Relaxed structures from a DFT study of one Sr atom on free-standing monolayer 1H-MoS2 with two neighbouring S vacancies in the upper face

They can include metastable forms and reference structures, such as a clean host or a free molecule. Learned potentials proposed many of the starting structures, and made any amorphous part.

A slab (Mo27S52Sr), relaxed in r2SCAN+rVV10:
80
Lattice="14.2758 8.2421 0 -14.2758 8.2421 0 0 0 17" pbc="T T F"
S 0.785 15.123 6.324
S -0.798 1.391 6.356
S 2.409 1.469 6.413
S 11.884 6.883 6.432
S -2.398 4.125 6.51
S 0.804 4.156 6.487
S -10.28 6.892 6.465
S 10.314 9.644 6.524
S -0.841 12.344 6.471
S 2.398 12.352 6.467
S -5.553 4.136 6.576
S 3.978 4.145 6.595
S 7.132 4.146 6.619
S -7.136 6.901 6.582
S -3.976 6.891 6.589
S -0.803 6.901 6.56
S 2.386 6.89 6.583
S 5.558 6.884 6.616
S 8.728 6.893 6.595
S -5.563 9.643 6.613
S -2.398 9.634 6.586
S 0.784 9.629 6.567
S 3.969 9.623 6.583
S 7.146 9.627 6.592
S -8.728 9.659 6.591
S -3.985 12.384 6.584
S 5.568 12.372 6.554
Mo 0.761 2.242 7.927
Mo 13.504 7.801 7.858
Mo -11.975 7.87 7.863
Mo 0.745 13.321 7.911
Mo -2.311 2.254 8.003
Mo 3.935 13.313 8.044
Mo 3.918 2.295 8.121
Mo -3.958 5.036 8.119
Mo -0.799 5.023 8.066
Mo 2.364 5.038 8.114
Mo -7.144 5.06 8.127
Mo -8.755 7.814 8.108
Mo -2.382 7.8 8.138
Mo 0.787 7.799 8.127
Mo 10.378 7.821 8.093
Mo 8.749 10.55 8.13
Mo -0.795 10.57 8.113
Mo 2.365 10.566 8.103
Mo 5.552 10.557 8.134
Mo -2.346 13.342 8.07
Mo 5.544 5.054 8.173
Mo 8.735 5.069 8.158
Mo -5.559 7.801 8.156
Mo 3.959 7.805 8.156
Mo 7.154 7.81 8.162
Mo -7.153 10.555 8.17
Mo -3.963 10.563 8.154
S 2.144 1.265 9.611
S -2.323 4.041 9.613
S 0.735 4.003 9.579
S -10.488 6.927 9.553
S 12.121 7.003 9.61
S 10.436 9.633 9.635
S -0.741 12.5 9.617
S 2.301 12.49 9.584
S -5.544 4.138 9.682
S 3.918 4.113 9.696
S 7.143 4.149 9.725
S -0.793 6.84 9.662
S -7.18 6.889 9.686
S -3.956 6.862 9.694
S 2.355 6.863 9.69
S 5.552 6.898 9.718
S 8.793 6.919 9.689
S -8.781 9.62 9.692
S -5.551 9.637 9.716
S -2.362 9.647 9.692
S 0.788 9.649 9.668
S 3.945 9.664 9.686
S 7.157 9.653 9.699
S -3.911 12.43 9.679
S 5.504 12.416 9.651
Sr 0.94 15.108 10.676

A slab (Mo27S52Sr), relaxed in r2SCAN+rVV10:
80
Lattice="14.2758 8.2421 0 -14.2758 8.2421 0 0 0 17" pbc="T T F"
Sr 13.474 7.78 5.847
S 2.462 1.422 7.822
S -0.807 1.42 7.87
S -2.401 4.144 7.946
S 0.816 4.149 7.925
S -10.275 6.874 7.925
S 11.884 6.862 7.94
S 10.273 9.625 7.946
S -0.804 12.327 7.946
S 2.388 12.334 7.946
S 0.826 15.076 7.87
S -5.562 4.127 8.014
S 3.993 4.14 8.011
S 7.149 4.128 8.046
S -7.125 6.875 8.018
S -3.972 6.876 8.027
S -0.795 6.875 8.005
S 2.39 6.877 8.018
S 5.556 6.871 8.046
S 8.716 6.87 8.029
S -8.694 9.631 8.011
S -5.547 9.619 8.046
S -2.388 9.607 8.028
S 0.793 9.605 8.014
S 3.968 9.608 8.027
S 7.125 9.613 8.028
S -3.968 12.356 8.029
S 5.556 12.359 8.005
Mo 0.844 2.207 9.346
Mo -11.943 7.87 9.346
Mo -2.385 2.263 9.433
Mo 13.534 7.815 9.386
Mo 0.767 13.288 9.433
Mo 3.948 2.28 9.525
Mo -0.793 5.001 9.512
Mo 2.379 5.022 9.54
Mo -8.738 7.792 9.54
Mo 10.346 7.817 9.53
Mo -2.334 13.294 9.53
Mo 3.934 13.297 9.512
Mo -7.146 5.043 9.569
Mo -3.961 5.026 9.557
Mo 5.556 5.037 9.595
Mo 8.743 5.048 9.594
Mo -5.553 7.782 9.593
Mo -2.376 7.776 9.579
Mo 0.793 7.775 9.569
Mo 3.962 7.785 9.593
Mo 7.146 7.792 9.593
Mo -7.136 10.536 9.596
Mo -3.955 10.536 9.593
Mo -0.79 10.538 9.558
Mo 2.372 10.542 9.557
Mo 5.546 10.539 9.579
Mo 8.731 10.532 9.559
S 2.218 1.281 11.046
S 0.762 3.964 11.005
S -10.462 6.921 11.005
S 12.087 6.979 11.034
S -2.335 4.028 11.058
S -5.547 4.118 11.119
S 3.934 4.088 11.115
S -3.955 6.845 11.136
S -0.785 6.816 11.106
S 2.363 6.836 11.128
S -7.174 6.872 11.128
S 8.781 6.898 11.126
S -8.768 9.606 11.115
S -2.359 9.618 11.138
S 0.792 9.622 11.119
S 3.95 9.637 11.136
S 7.15 9.633 11.138
S 10.402 9.62 11.082
S -3.912 12.399 11.126
S -0.744 12.441 11.082
S 2.321 12.449 11.058
S 5.509 12.397 11.106
S 7.148 4.127 11.153
S 5.554 6.873 11.152
S -5.547 9.616 11.152

A slab (Mo27S52Sr), relaxed in r2SCAN+rVV10:
80
Lattice="14.2758 8.2421 0 -14.2758 8.2421 0 0 0 17" pbc="T T F"
Sr -0.812 14.184 5.895
S -0.811 1.38 7.771
S 2.459 1.425 7.788
S 0.853 15.139 7.809
S -2.4 4.127 7.89
S 0.807 4.132 7.869
S -10.263 6.881 7.873
S -0.799 6.862 7.947
S 11.866 6.929 7.887
S 0.796 9.582 7.95
S 10.269 9.634 7.902
S -0.819 12.271 7.884
S 2.411 12.329 7.862
S 5.569 12.356 7.949
S -5.56 4.121 7.965
S 3.988 4.129 7.967
S 7.137 4.125 7.998
S -7.122 6.874 7.969
S -3.974 6.863 7.975
S 2.389 6.86 7.963
S 5.55 6.864 7.997
S 8.703 6.875 7.977
S -8.701 9.631 7.969
S -5.553 9.616 7.995
S -2.4 9.585 7.968
S 3.972 9.598 7.968
S 7.127 9.611 7.979
S -3.982 12.363 7.963
Mo 0.812 2.19 9.291
Mo 13.55 7.845 9.326
Mo -11.934 7.866 9.306
Mo 0.786 13.283 9.333
Mo -2.364 2.249 9.375
Mo 3.943 13.296 9.447
Mo 3.942 2.278 9.489
Mo -7.141 5.04 9.52
Mo -3.959 5.015 9.506
Mo -0.797 4.992 9.455
Mo 2.371 5.009 9.491
Mo 8.735 5.05 9.538
Mo -8.733 7.79 9.495
Mo -5.549 7.778 9.543
Mo -2.379 7.765 9.523
Mo 0.792 7.763 9.51
Mo 3.956 7.779 9.539
Mo 7.138 7.79 9.545
Mo 10.33 7.823 9.481
Mo -7.138 10.535 9.549
Mo -3.954 10.537 9.533
Mo -0.793 10.509 9.494
Mo 2.37 10.539 9.486
Mo 5.545 10.537 9.524
Mo 8.729 10.532 9.514
Mo -2.344 13.31 9.454
Mo 5.548 5.033 9.551
S 0.75 3.95 10.95
S 2.197 1.273 10.999
S -2.329 4.015 11.003
S -0.786 6.806 11.049
S -10.452 6.91 10.958
S 12.087 6.99 10.966
S 10.405 9.622 11.03
S -0.737 12.443 10.985
S 5.508 12.395 11.049
S 2.316 12.454 10.978
S -5.545 4.116 11.073
S 3.926 4.087 11.074
S 7.147 4.128 11.105
S -3.953 6.836 11.085
S 2.356 6.828 11.074
S -7.167 6.868 11.081
S 5.544 6.872 11.104
S 8.773 6.896 11.078
S -8.767 9.603 11.073
S -5.54 9.618 11.099
S -2.36 9.612 11.079
S 0.794 9.616 11.055
S 3.94 9.638 11.075
S 7.143 9.631 11.089
S -3.905 12.409 11.058

A slab (Mo27S52Sr), relaxed in r2SCAN+rVV10:
80
Lattice="14.2758 8.2421 0 -14.2758 8.2421 0 0 0 17" pbc="T T F"
Sr 0.793 0.457 5.886
S -0.877 1.392 7.819
S 2.515 1.451 7.773
S 0.767 15.028 7.819
S -2.42 4.138 7.907
S 0.798 4.154 7.859
S -10.278 6.854 7.859
S 11.908 6.874 7.871
S 10.261 9.623 7.918
S -0.81 12.316 7.918
S 2.375 12.318 7.907
S -5.567 4.12 7.981
S 7.154 4.129 8.005
S 4.003 4.153 7.964
S -7.125 6.869 7.975
S -3.977 6.876 7.99
S -0.806 6.88 7.964
S 2.387 6.877 7.975
S 5.562 6.873 8.008
S 8.726 6.869 7.99
S -8.676 9.631 7.964
S -5.541 9.621 8.007
S -2.389 9.61 7.995
S 0.785 9.602 7.981
S 3.967 9.6 7.99
S 7.128 9.609 7.995
S 5.556 12.345 7.964
S -3.963 12.363 7.99
Mo 0.829 2.2 9.264
Mo 13.504 7.796 9.34
Mo -11.954 7.859 9.264
Mo -2.394 2.258 9.399
Mo 0.76 13.281 9.399
Mo 3.965 2.288 9.475
Mo -7.153 5.039 9.53
Mo -3.97 5.026 9.521
Mo -0.806 4.998 9.46
Mo 2.372 5.013 9.486
Mo -8.747 7.788 9.486
Mo -2.382 7.776 9.544
Mo 0.788 7.769 9.53
Mo 10.36 7.807 9.49
Mo -0.793 10.535 9.532
Mo 2.369 10.532 9.521
Mo 5.544 10.532 9.544
Mo 8.727 10.529 9.532
Mo -2.334 13.31 9.49
Mo 3.926 13.286 9.46
Mo 5.558 5.038 9.554
Mo 8.744 5.048 9.554
Mo -5.558 7.783 9.554
Mo 3.962 7.778 9.554
Mo 7.151 7.789 9.558
Mo -7.132 10.535 9.554
Mo -3.954 10.539 9.558
S 0.75 3.942 10.936
S -10.485 6.919 10.936
S 2.205 1.272 10.965
S -2.34 4.029 11.019
S 12.087 6.978 11.008
S 2.321 12.442 11.019
S -5.555 4.12 11.086
S 3.929 4.087 11.068
S 7.148 4.126 11.113
S -3.964 6.846 11.1
S -0.791 6.805 11.063
S 2.359 6.821 11.082
S -7.188 6.873 11.082
S 5.555 6.868 11.114
S 8.788 6.894 11.087
S -8.77 9.599 11.068
S -5.549 9.617 11.114
S -2.364 9.616 11.107
S 0.792 9.612 11.086
S 3.947 9.627 11.1
S 7.146 9.627 11.107
S 10.403 9.611 11.05
S -3.91 12.405 11.087
S -0.75 12.445 11.051
S 5.499 12.395 11.063

A slab (Mo27S52Sr), relaxed in r2SCAN+rVV10:
80
Lattice="14.2758 8.2421 0 -14.2758 8.2421 0 0 0 17" pbc="T T F"
S 2.432 1.406 6.24
S -0.793 1.4 6.268
S 11.892 6.867 6.32
S 0.813 15.101 6.269
S -2.368 4.143 6.42
S 0.807 4.131 6.379
S 7.168 4.14 6.431
S 3.997 4.195 6.357
S -10.296 6.879 6.379
S 8.733 6.89 6.431
S -8.646 9.609 6.357
S 10.313 9.652 6.39
S -3.944 12.363 6.432
S -0.763 12.35 6.39
S 2.403 12.365 6.42
S -5.536 4.141 6.477
S -7.116 6.87 6.461
S -3.943 6.875 6.482
S -0.774 6.862 6.479
S 2.39 6.89 6.461
S 5.572 6.905 6.456
S -5.512 9.618 6.456
S -2.349 9.611 6.472
S 0.816 9.623 6.476
S 3.981 9.635 6.481
S 7.147 9.648 6.472
S 5.555 12.385 6.48
Mo 0.834 2.147 7.789
Mo 4.007 2.316 7.813
Mo 13.57 7.839 7.766
Mo -12 7.894 7.789
Mo -2.337 2.272 7.901
Mo 10.363 7.813 7.941
Mo -2.33 13.313 7.941
Mo 0.799 13.326 7.901
Mo -3.937 5.035 8.026
Mo -0.766 4.992 7.998
Mo 2.395 5.01 7.96
Mo -7.131 5.054 8.029
Mo 5.576 5.05 7.98
Mo 8.756 5.057 7.985
Mo -8.741 7.814 7.961
Mo -5.539 7.795 8.026
Mo -2.354 7.784 8.038
Mo 0.81 7.784 8.028
Mo 3.98 7.793 8.026
Mo 7.165 7.804 8.012
Mo -7.116 10.549 7.98
Mo -3.936 10.548 8.012
Mo 8.758 10.543 8.014
Mo -0.768 10.558 8.013
Mo 2.39 10.561 8.026
Mo 5.563 10.557 8.039
Mo 3.939 13.328 7.999
S 12.059 6.964 9.413
S 0.841 3.899 9.462
S -2.315 4.036 9.53
S 3.957 4.066 9.489
S 7.167 4.14 9.535
S 8.796 6.896 9.531
S -10.481 7.024 9.462
S -8.778 9.64 9.49
S 10.42 9.607 9.512
S -3.908 12.414 9.532
S -0.747 12.465 9.512
S 2.336 12.464 9.53
S 0.692 0.401 9.562
S -5.53 4.126 9.578
S -0.764 6.825 9.574
S 2.391 6.827 9.557
S -7.17 6.902 9.557
S -3.948 6.869 9.587
S 5.579 6.868 9.562
S -5.54 9.643 9.562
S -2.351 9.641 9.577
S 0.806 9.634 9.577
S 3.973 9.633 9.587
S 7.172 9.63 9.577
S 5.528 12.413 9.575
Sr 2.82 1.631 10.76

A slab (Mo27S52Sr), relaxed in r2SCAN+rVV10:
80
Lattice="14.2758 8.2421 0 -14.2758 8.2421 0 0 0 17" pbc="T T F"
Sr 0.854 2.333 5.847
S -0.881 1.39 7.804
S 0.788 15.075 7.781
S -2.399 4.191 7.921
S 0.812 4.182 7.916
S -10.256 6.853 7.923
S -11.814 9.575 7.878
S 10.259 9.617 7.934
S 2.402 12.338 7.949
S -2.381 15.102 7.916
S -5.551 4.138 8.017
S 4.008 4.152 7.953
S -7.118 6.882 8.031
S -3.961 6.907 8.032
S -0.781 6.899 8.021
S 2.406 6.885 8.029
S 5.578 6.886 8.038
S 8.741 6.872 8.025
S -8.661 9.619 7.968
S -5.524 9.633 8.046
S -2.364 9.629 8.041
S 0.812 9.618 8.033
S 3.985 9.617 8.04
S 7.139 9.619 8.033
S -0.779 12.347 7.961
S -7.106 12.373 8.036
S -3.945 12.37 8.029
S 5.577 12.359 8.02
Mo 0.774 2.107 9.326
Mo 13.637 7.884 9.316
Mo -2.4 2.325 9.398
Mo -12.005 7.753 9.354
Mo -10.28 10.538 9.45
Mo 0.839 13.323 9.436
Mo -0.792 5.01 9.512
Mo 2.407 5.002 9.53
Mo -8.746 7.802 9.545
Mo 10.372 7.814 9.522
Mo -2.319 13.315 9.529
Mo 3.958 13.307 9.525
Mo -7.13 5.05 9.577
Mo 5.565 5.038 9.571
Mo -3.948 5.051 9.553
Mo -5.543 7.801 9.597
Mo -2.361 7.794 9.591
Mo 0.812 7.78 9.582
Mo 3.984 7.786 9.595
Mo 7.167 7.793 9.593
Mo -7.128 10.537 9.583
Mo 5.565 10.543 9.593
Mo 8.745 10.538 9.561
Mo -3.939 10.553 9.601
Mo -0.765 10.552 9.576
Mo 2.393 10.552 9.575
Mo -5.518 13.294 9.586
S 0.799 3.893 10.964
S -10.462 6.945 11.017
S -2.156 15.237 10.981
S -5.526 4.129 11.119
S -2.328 4.056 11.057
S 3.94 4.053 11.082
S 7.153 4.132 11.135
S -0.769 6.816 11.115
S 2.389 6.817 11.123
S -7.168 6.889 11.127
S -3.948 6.864 11.141
S 5.574 6.862 11.145
S 8.805 6.9 11.12
S -13.447 8.708 11.087
S -8.799 9.618 11.091
S -2.345 9.637 11.149
S 0.814 9.628 11.135
S 3.971 9.632 11.147
S 7.172 9.631 11.142
S 10.424 9.63 11.061
S -3.896 12.416 11.127
S 5.531 12.403 11.12
S -0.707 12.467 11.062
S 2.36 12.463 11.075
S -5.543 9.635 11.153
